Relaxed surfaces of HfZr2TeC (Pnma)

Miller indices refer to the conventional cell with roughly a = 18.4 Å, b = 3.4 Å, c = 5.9 Å. A slab's termination, or an adsorbate's site, needn't be the most stable one. Unless it was free, the lattice is the bulk crystal's, which may come from another functional.

A (100) slab (8 C, 8 Hf, 8 Te and 16 Zr atoms), relaxed in r2SCAN:
40
Lattice="6.0513 0 0 0 6.9193 0 0 0 33.7835" pbc="T T F"
Te 0.828 0.863 7.64
Te 4.673 4.322 7.577
Zr 2.8 0.866 9.689
Zr 5.589 2.557 9.699
Zr 2.719 4.325 9.686
Zr 5.587 6.09 9.698
C 3.641 2.625 10.906
C 3.64 6.023 10.907
Hf 4.4 0.865 12.214
Hf 1.727 2.58 12.18
Hf 4.378 4.324 12.242
Hf 1.726 6.068 12.181
C 2.481 0.865 13.501
C 2.467 4.324 13.499
Zr 0.529 0.864 14.726
Zr 0.53 4.326 14.734
Zr 3.414 2.592 14.772
Zr 3.414 6.056 14.773
Te 4.495 0.863 16.905
Te 1.469 2.593 16.876
Te 4.494 4.326 16.908
Te 1.469 6.056 16.879
Zr 0.388 0.863 19.011
Zr 3.556 2.593 19.049
Zr 0.388 4.327 19.011
Zr 3.555 6.055 19.057
C 5.493 2.596 20.284
C 5.507 6.054 20.282
Hf 1.352 2.595 21.541
Hf 4.751 0.851 21.603
Hf 4.752 4.339 21.603
Hf 1.374 6.054 21.569
C 0.615 0.896 22.877
C 0.615 4.294 22.877
Zr 2.562 0.83 24.085
Zr 5.745 2.594 24.097
Zr 2.563 4.362 24.084
Zr 5.826 6.054 24.095
Te 3.853 6.056 26.143
Te 1.647 2.597 26.207

A (101) slab (8 C, 8 Hf, 8 Te and 16 Zr atoms), relaxed in r2SCAN with the first 14 atoms held:
40
Lattice="3.4597 0 0 0 19.7001 0 0 0 27.1198" pbc="T T F"
C 2.595 11.588 11.63
Zr 0.865 0.457 11.819
Hf 2.595 3.186 11.945
Hf 0.865 13.055 11.939
Zr 0.865 5.972 12.307
Zr 0.865 16.129 13.259
Te 2.595 18.455 13.502
Te 0.865 8.68 13.618
Zr 2.595 11.006 13.861
Zr 2.595 1.464 14.813
Hf 0.865 4.249 15.175
Hf 2.595 14.081 15.18
Zr 2.595 6.978 15.301
C 0.865 15.548 15.49
Te 2.595 16.335 7.348
Zr 0.865 14.091 7.64
Zr 2.595 19.439 9.063
Hf 0.865 2.388 9.464
Hf 2.595 12.243 9.499
Zr 2.595 5.019 9.601
C 0.865 13.724 9.786
Zr 2.595 15.242 10.148
Te 2.595 7.704 10.39
Te 0.865 17.601 10.476
C 2.595 1.377 10.561
C 0.865 4.202 10.822
Zr 0.865 10.093 11.109
Zr 2.595 17.042 16.011
C 2.595 3.233 16.298
C 0.865 6.058 16.559
Te 2.595 9.534 16.644
Te 0.865 19.432 16.729
Zr 0.865 11.893 16.971
C 2.595 13.411 17.334
Zr 0.865 2.416 17.519
Hf 0.865 14.892 17.62
Hf 2.595 5.047 17.656
Zr 0.865 7.696 18.057
Zr 2.595 13.044 19.48
Te 0.865 10.801 19.772

A (201) slab (12 C, 12 Hf, 12 Te and 24 Zr atoms), relaxed in r2SCAN:
60
Lattice="3.4597 0 0 0 22.3148 0 0 0 28.5715" pbc="T T F"
Te 2.595 13.03 7.403
Te 2.595 1.634 7.584
Zr 2.595 10.174 7.65
Zr 0.865 15.595 7.798
C 2.595 17.049 7.868
Hf 0.865 7.606 8.322
Zr 0.865 21.815 8.346
Hf 0.865 18.53 8.371
Zr 2.595 4.982 8.559
C 0.865 9.692 9.085
C 2.595 6.946 9.642
Zr 0.865 11.867 9.667
Te 0.865 3.523 10.325
Zr 2.595 16.988 10.27
Te 0.865 14.634 10.425
Hf 2.595 9.096 10.494
Zr 2.595 1.131 10.554
Hf 2.595 20.363 10.579
C 0.865 21.924 10.57
Zr 0.865 6.342 11.087
Zr 2.595 13.391 12.495
Zr 0.865 18.692 12.755
Hf 0.865 21.789 12.826
C 2.595 20.288 12.913
Te 2.595 5.012 13.04
Te 2.595 16.243 13.055
Hf 0.865 10.734 13.186
Zr 0.865 2.722 13.352
Zr 2.595 8.033 13.62
C 0.865 12.856 13.976
C 2.595 10.118 14.595
Zr 0.865 14.941 14.951
Zr 2.595 20.252 15.219
Hf 2.595 12.24 15.386
Te 0.865 6.731 15.517
Te 0.865 17.962 15.531
Hf 2.595 1.184 15.746
C 0.865 2.685 15.658
Zr 2.595 4.282 15.817
Zr 0.865 9.582 16.077
Zr 2.595 16.632 17.484
C 2.595 1.049 18.002
Hf 0.865 2.611 17.992
Zr 0.865 21.842 18.018
Te 2.595 8.339 18.147
Hf 0.865 13.878 18.078
Te 2.595 19.451 18.246
Zr 0.865 5.985 18.302
Zr 2.595 11.107 18.905
C 0.865 16.028 18.929
C 2.595 13.281 19.487
Zr 0.865 17.992 20.012
Zr 2.595 1.158 20.226
Hf 2.595 4.444 20.201
Hf 2.595 15.367 20.25
C 0.865 5.925 20.704
Zr 2.595 7.378 20.773
Zr 0.865 12.8 20.922
Te 0.865 21.34 20.988
Te 0.865 9.943 21.168

A (001) slab (8 C, 8 Hf, 8 Te and 16 Zr atoms), relaxed in r2SCAN with the first 18 atoms held:
40
Lattice="3.4597 0 0 0 18.7477 0 0 0 29.1279" pbc="T T F"
Hf 2.595 9.364 11.725
C 0.865 10.666 12.47
Zr 0.865 2.53 12.551
Zr 0.865 6.805 12.684
Zr 2.595 11.942 13.419
C 2.595 8.082 13.632
Zr 2.595 16.218 13.551
Hf 0.865 9.383 14.377
Te 0.865 14.079 14.497
Te 0.865 4.705 14.631
Hf 0.865 0.01 14.751
C 2.595 17.456 15.496
Zr 2.595 6.844 15.577
Zr 2.595 2.568 15.709
Zr 0.865 16.179 16.444
Zr 0.865 11.904 16.577
C 0.865 1.292 16.658
Hf 2.595 18.738 17.403
Zr 2.595 16.399 7.65
Te 0.865 14.161 8.013
Hf 0.865 18.687 8.892
C 2.595 17.368 9.608
Zr 2.595 2.362 9.786
Zr 0.865 16.04 10.371
Zr 0.865 11.764 10.544
C 0.865 1.203 10.724
Te 2.595 4.757 11.243
Te 2.595 13.922 11.375
Hf 2.595 18.637 11.513
Hf 2.595 9.263 17.615
Te 2.595 4.548 17.753
Te 2.595 14.131 17.885
C 0.865 10.577 18.404
Zr 0.865 2.39 18.584
Zr 0.865 6.666 18.757
Zr 2.595 11.736 19.342
C 2.595 7.994 19.52
Hf 0.865 9.313 20.236
Te 0.865 4.788 21.115
Zr 2.595 7.026 21.478

A (410) slab (16 C, 16 Hf, 16 Te and 32 Zr atoms), relaxed in r2SCAN:
80
Lattice="6.0513 0 0 0 23.302 0 0 0 24.9637" pbc="T T F"
Te 4.613 10.117 7.094
Te 4.464 21.768 7.094
Zr 3.498 0.993 7.829
Zr 5.579 12.644 7.829
Zr 5.538 6.788 7.898
Zr 3.539 18.439 7.898
Hf 4.528 3.848 8.15
Hf 4.548 15.499 8.15
C 5.415 1.883 8.421
C 3.662 13.534 8.421
C 0.409 4.947 8.453
Te 1.6 8.721 8.52
C 2.617 16.598 8.453
Te 1.425 20.372 8.52
Zr 2.742 11.497 8.872
Zr 0.284 23.148 8.872
Zr 2.408 5.94 9.109
Zr 0.618 17.592 9.109
Hf 1.227 2.919 9.155
Hf 1.799 14.57 9.155
Zr 5.594 10.528 10.051
Zr 3.483 22.179 10.051
Te 4.587 7.754 10.307
Te 4.49 19.405 10.307
Hf 4.688 1.879 10.618
Hf 4.389 13.53 10.618
Zr 5.617 4.975 10.685
Zr 3.46 16.626 10.685
C 3.605 11.452 10.997
C 5.472 23.103 10.997
C 0.564 2.922 11.341
C 2.462 14.573 11.341
Zr 2.626 9.452 11.509
Zr 0.4 21.103 11.509
Te 1.565 6.705 11.715
Te 1.46 18.356 11.715
Hf 1.34 0.851 11.81
Hf 1.685 12.502 11.81
Zr 2.509 3.954 11.911
Zr 0.517 15.605 11.911
Zr 5.534 8.398 13.053
Zr 3.543 20.049 13.053
Te 4.591 5.647 13.249
Hf 4.366 11.501 13.154
Te 4.486 17.298 13.249
Hf 4.711 23.152 13.154
Zr 5.651 2.901 13.455
Zr 3.425 14.552 13.455
C 3.59 9.43 13.623
C 5.487 21.081 13.623
C 0.579 0.9 13.966
C 2.447 12.551 13.966
Zr 2.592 7.377 14.278
Hf 1.662 10.473 14.345
Zr 0.434 19.028 14.278
Hf 1.363 22.124 14.345
Te 1.561 4.598 14.657
Te 1.464 16.249 14.657
Zr 2.568 1.824 14.912
Zr 0.458 13.475 14.912
Hf 4.253 9.433 15.809
Hf 4.824 21.084 15.809
Zr 5.433 6.412 15.855
Zr 3.644 18.063 15.855
Zr 5.768 0.855 16.092
Zr 3.309 12.506 16.092
Te 4.626 3.632 16.444
Te 4.451 15.283 16.444
C 3.434 7.405 16.511
C 2.389 10.47 16.542
C 5.643 19.056 16.511
C 0.636 22.121 16.542
Hf 1.503 8.504 16.814
Hf 1.523 20.155 16.814
Zr 2.512 5.564 17.066
Zr 0.472 11.359 17.135
Zr 0.514 17.215 17.066
Zr 2.553 23.01 17.135
Te 1.588 2.235 17.87
Te 1.438 13.886 17.87

A (110) slab (16 C, 16 Hf, 16 Te and 32 Zr atoms), relaxed in r2SCAN:
80
Lattice="6.0513 0 0 0 19.0643 0 0 0 28.6024" pbc="T T F"
Te 5.194 16.134 6.612
Zr 1.8 16.107 8.068
Zr 3.567 6.24 8.224
C 5.345 7.286 8.432
Te 1.493 13.098 8.537
Hf 3.999 17.913 8.544
Te 4.421 3.522 8.591
Hf 1.142 8.323 8.586
C 2.052 18.811 8.78
Zr 5.634 10.774 8.975
Zr 0.313 0.928 9.104
Zr 5.324 15.143 9.396
Zr 0.248 5.61 9.67
C 3.359 16.33 9.869
Hf 4.573 8.15 10.36
C 0.49 9.368 10.396
Zr 2.411 10.669 10.371
Zr 3.275 1.012 10.519
Hf 1.393 17.529 10.521
Te 1.364 3.131 10.689
Te 4.547 12.732 10.702
Zr 3.479 5.286 11.218
Zr 2.528 14.779 11.208
C 5.478 6.483 11.601
Hf 1.321 7.797 11.8
Hf 4.293 17.324 11.763
C 2.469 18.643 12.139
Zr 5.635 10.348 12.234
Zr 0.453 0.752 12.327
Te 4.422 2.874 12.524
Te 1.535 12.392 12.499
Zr 5.531 14.555 12.864
Zr 0.342 4.916 12.984
C 3.556 15.71 13.165
Hf 4.701 7.477 13.499
Hf 1.667 17.013 13.556
C 0.567 8.784 13.712
Zr 2.524 10.011 13.888
Zr 3.395 0.503 13.994
Te 1.452 2.55 14.338
Te 4.599 12.12 14.264
Zr 2.656 14.167 14.608
Zr 3.528 4.658 14.714
C 5.484 5.886 14.89
Hf 4.384 16.721 15.046
Hf 1.35 7.192 15.103
C 2.495 18.024 15.437
Zr 5.709 9.753 15.619
Zr 0.521 0.115 15.738
Te 4.516 2.278 16.103
Te 1.63 11.796 16.079
Zr 5.599 13.918 16.275
Zr 0.416 4.321 16.368
C 3.583 15.09 16.463
Hf 4.73 6.872 16.803
Hf 1.758 16.41 16.839
C 0.573 8.186 17.001
Zr 2.572 9.383 17.385
Zr 3.523 18.955 17.394
Te 1.504 1.938 17.9
Te 4.687 11.538 17.913
Zr 2.777 13.658 18.083
Hf 4.658 16.205 18.082
Zr 3.64 4 18.231
C 5.561 5.301 18.206
Hf 1.479 6.52 18.242
C 2.692 17.403 18.733
Zr 5.803 9.06 18.932
Zr 0.728 18.591 19.206
Zr 5.739 13.742 19.499
Zr 0.417 3.895 19.628
C 4 14.923 19.822
Hf 4.91 6.347 20.016
Te 1.63 11.147 20.012
Te 4.558 1.571 20.066
Hf 2.052 15.821 20.058
C 0.706 7.383 20.17
Zr 2.484 8.43 20.378
Zr 4.252 17.627 20.535
Te 0.857 17.6 21.991

A (102) slab (16 C, 16 Hf, 16 Te and 32 Zr atoms), relaxed in r2SCAN with the first 48 atoms held:
80
Lattice="3.4597 0 0 0 37.9806 0 0 0 30.441" pbc="T T F"
Zr 0.865 3.382 11.68
Te 0.865 15.093 11.761
Zr 2.595 22.432 11.805
Te 2.595 34.048 11.767
C 2.595 9.036 11.863
C 2.595 18.587 12.209
Hf 0.865 10.439 12.391
Hf 2.595 29.47 12.763
C 0.865 21.322 12.945
Zr 0.865 17.477 13.349
C 0.865 30.873 13.291
Te 0.865 5.861 13.387
Te 2.595 24.816 13.393
Zr 2.595 36.527 13.474
Hf 2.595 20.156 13.888
Zr 2.595 8.123 13.98
Zr 2.595 32.285 14.024
Zr 0.865 27.096 14.117
Zr 0.865 13.278 14.161
Hf 0.865 1.244 14.254
Zr 0.865 22.854 14.667
Te 0.865 34.566 14.748
Zr 2.595 3.923 14.792
Te 2.595 15.54 14.754
C 2.595 28.508 14.85
C 2.595 0.078 15.196
Hf 0.865 29.911 15.378
Hf 2.595 10.962 15.75
C 0.865 2.814 15.932
C 0.865 12.365 16.278
Zr 0.865 36.95 16.336
Te 2.595 6.307 16.38
Te 0.865 25.333 16.374
Zr 2.595 18.019 16.461
Hf 2.595 1.648 16.875
Zr 2.595 13.777 17.011
Zr 2.595 27.595 16.967
Zr 0.865 8.588 17.104
Zr 0.865 32.75 17.148
Hf 0.865 20.717 17.241
Zr 0.865 4.346 17.654
Te 0.865 16.057 17.735
Te 2.595 35.012 17.741
C 2.595 10 17.837
Zr 2.595 23.396 17.779
C 2.595 19.551 18.183
Hf 0.865 11.403 18.365
Hf 2.595 30.434 18.737
Zr 2.595 35.768 7.624
Zr 0.865 12.151 8.315
Te 2.595 14.423 8.41
Te 0.865 33.62 8.38
Hf 0.865 0.261 8.467
Zr 2.595 2.793 8.973
C 2.595 37.058 9.384
Hf 2.595 10.013 9.853
Te 2.595 5.382 10.032
C 0.865 1.796 10.077
C 0.865 11.431 10.367
Zr 0.865 35.875 10.357
Zr 2.595 17.117 10.552
Zr 2.595 12.872 10.972
Hf 2.595 0.631 11.071
Zr 0.865 7.639 11.119
Zr 0.865 31.747 11.25
Hf 0.865 19.768 11.314
C 0.865 22.285 18.888
Zr 0.865 18.503 19.231
C 0.865 31.859 19.255
Te 2.595 25.721 19.502
Te 0.865 6.959 19.675
Zr 2.595 9.218 19.843
Hf 2.595 21.117 19.808
Zr 2.595 33.167 19.938
Zr 0.865 28.006 20.194
Zr 0.865 23.682 20.611
C 2.595 29.453 20.768
Hf 0.865 30.88 21.273
Te 0.865 26.516 22.8
Zr 2.595 28.783 22.84

A (311) slab (16 C, 16 Hf, 16 Te and 32 Zr atoms), relaxed in r2SCAN with the first 31 atoms held:
80
Lattice="6.9705 0 0 -1.8191 20.8006 0 0 0 25.4993" pbc="T T F"
Zr 0.905 9.21 10.674
Zr 4.505 9.216 10.75
Te 0.877 1.002 11.133
Te 4.362 0.97 11.118
Zr 0.863 19.396 11.121
Zr 4.234 19.459 11.079
C 2.552 17.861 11.455
C 2.602 4.482 11.689
Hf 4.207 16.296 11.753
Hf 1.046 16.198 11.911
C 4.47 7.211 11.975
C 2.702 14.633 12.209
Te -0.775 10.691 12.531
Te 2.71 10.723 12.546
Zr 4.39 13.098 12.543
Zr 1.02 13.035 12.585
Zr 2.567 2.477 12.914
Zr 6.168 2.483 12.99
Hf 4.258 5.228 13.098
Hf 1.097 5.165 13.273
Zr 6.158 7.909 13.381
Zr 2.788 7.915 13.457
Zr -0.854 18.094 13.828
Zr 2.516 18.158 13.786
Te 0.826 20.47 13.825
Te 4.311 20.502 13.84
C 0.834 16.56 14.162
C 0.885 3.181 14.396
Hf 2.49 14.995 14.46
Hf -0.671 14.897 14.618
C 2.753 5.91 14.682
Te 6.116 1.872 7.611
Zr 2.819 5.048 7.684
Zr 5.988 4.845 7.797
Hf 4.624 7.5 7.988
Te 2.615 2.264 8.061
Zr -0.754 10.038 8.093
Hf 0.809 7.387 8.159
Zr 2.686 9.798 8.323
Zr 2.643 20.537 8.532
Zr -1.03 20.512 8.595
C 4.271 18.994 8.743
C 4.392 5.634 9.154
Te 0.944 12.076 9.296
Hf 2.718 17.447 9.303
C 6.163 8.338 9.434
Te 4.432 11.992 9.383
Hf -1.143 17.49 9.4
C 4.335 15.87 9.517
Zr 2.743 14.319 9.977
Zr -0.935 14.381 10.046
Zr 1.003 3.801 10.135
Zr 4.255 3.677 10.232
Hf 5.995 6.401 10.547
Hf 2.815 6.471 10.545
C 0.979 13.322 14.823
Te 0.986 9.419 15.249
Zr -0.71 11.742 15.192
Zr 2.676 11.8 15.243
Te 4.485 9.359 15.263
Zr 0.786 1.231 15.603
Hf 2.529 3.962 15.739
Zr 4.401 0.934 15.823
Hf 6.298 3.986 15.853
Zr 4.282 6.712 16.193
Zr 1.05 6.739 16.339
Zr 4.49 16.78 16.332
Zr 0.824 16.837 16.41
C 5.996 1.99 16.479
C -0.807 15.261 16.839
Te -0.862 19.06 16.752
C 0.984 4.758 16.898
Hf 4.69 13.627 16.973
Hf 0.823 13.657 17.011
Te 2.652 18.963 16.984
C -0.733 12.09 17.589
Zr 0.879 10.515 17.797
Zr 4.582 10.568 17.754
Te 2.761 8.124 18.394
Te 6.196 8.212 18.39

A (311) slab (16 C, 16 Hf, 16 Te and 32 Zr atoms), relaxed in r2SCAN:
80
Lattice="6.9705 0 0 -1.8191 20.8006 0 0 0 26.219" pbc="T T F"
Te 6.154 2.101 7.924
Zr 2.417 5.186 7.911
Te 2.655 2.342 7.974
Hf 4.228 7.637 8.107
Zr 6.025 10.102 8.152
Zr 2.696 20.632 8.623
Zr -1.001 20.632 8.68
C 4.327 19.137 8.918
C 4.217 5.689 8.992
C 6.079 8.231 9.093
Te 0.916 12.258 9.078
Te 4.411 12.217 9.32
Hf -1.093 17.622 9.53
Hf 2.752 17.593 9.471
C 4.387 16.019 9.619
Zr 2.745 14.463 9.867
Zr -0.923 14.489 9.986
Zr 1.011 3.682 10.108
Zr 4.264 3.703 10.081
Hf 5.933 6.382 10.349
Zr 0.832 9.094 10.365
Hf 2.703 6.374 10.636
Zr 4.428 9.133 10.615
Te 4.409 1.02 11.14
Te 0.9 1.013 11.185
Zr 0.907 19.461 11.27
Zr 4.278 19.498 11.312
C 2.614 4.385 11.655
C 2.602 17.927 11.671
C 4.45 7.177 11.914
Hf 1.066 16.261 11.891
Hf 4.225 16.311 11.929
C 2.691 14.634 12.099
Te -0.777 10.702 12.174
Te 2.632 10.701 12.176
Zr 0.991 13.045 12.279
Zr 4.383 13.048 12.297
Zr 2.611 2.461 12.934
Hf 4.265 5.233 13.043
Zr 6.122 2.479 13.059
Hf 1.09 5.159 13.176
Zr 6.203 7.913 13.16
Zr 2.745 7.931 13.285
Zr -0.847 18.145 13.922
Zr 2.545 18.148 13.94
Te 0.905 20.492 14.043
Te 4.314 20.491 14.045
C 0.845 16.559 14.12
C 0.905 3.215 14.305
Hf -0.689 14.882 14.29
Hf 2.47 14.932 14.328
C 0.935 13.266 14.548
C 2.742 6.007 14.564
Zr -0.742 11.695 14.907
Zr 2.629 11.732 14.949
Te 4.455 9.379 15.034
Te 0.946 9.372 15.079
Zr 0.928 1.259 15.604
Hf 2.652 4.018 15.583
Zr 4.524 1.298 15.854
Hf 6.393 4.01 15.87
Zr 1.092 6.689 16.138
Zr 4.345 6.711 16.111
Zr 4.46 16.704 16.233
Zr 0.791 16.73 16.352
C -0.851 15.174 16.6
Hf 0.784 13.6 16.748
Hf 4.629 13.571 16.689
Te -0.875 18.976 16.899
C 6.247 2.162 17.126
Te 2.62 18.935 17.141
C 1.138 4.703 17.227
C -0.791 12.056 17.301
Zr 4.537 10.561 17.539
Zr 0.84 10.561 17.596
Zr 6.301 0.29 18.067
Hf 1.127 2.755 18.112
Te 2.7 8.05 18.245
Zr 2.939 5.206 18.308
Te 6.171 8.291 18.295
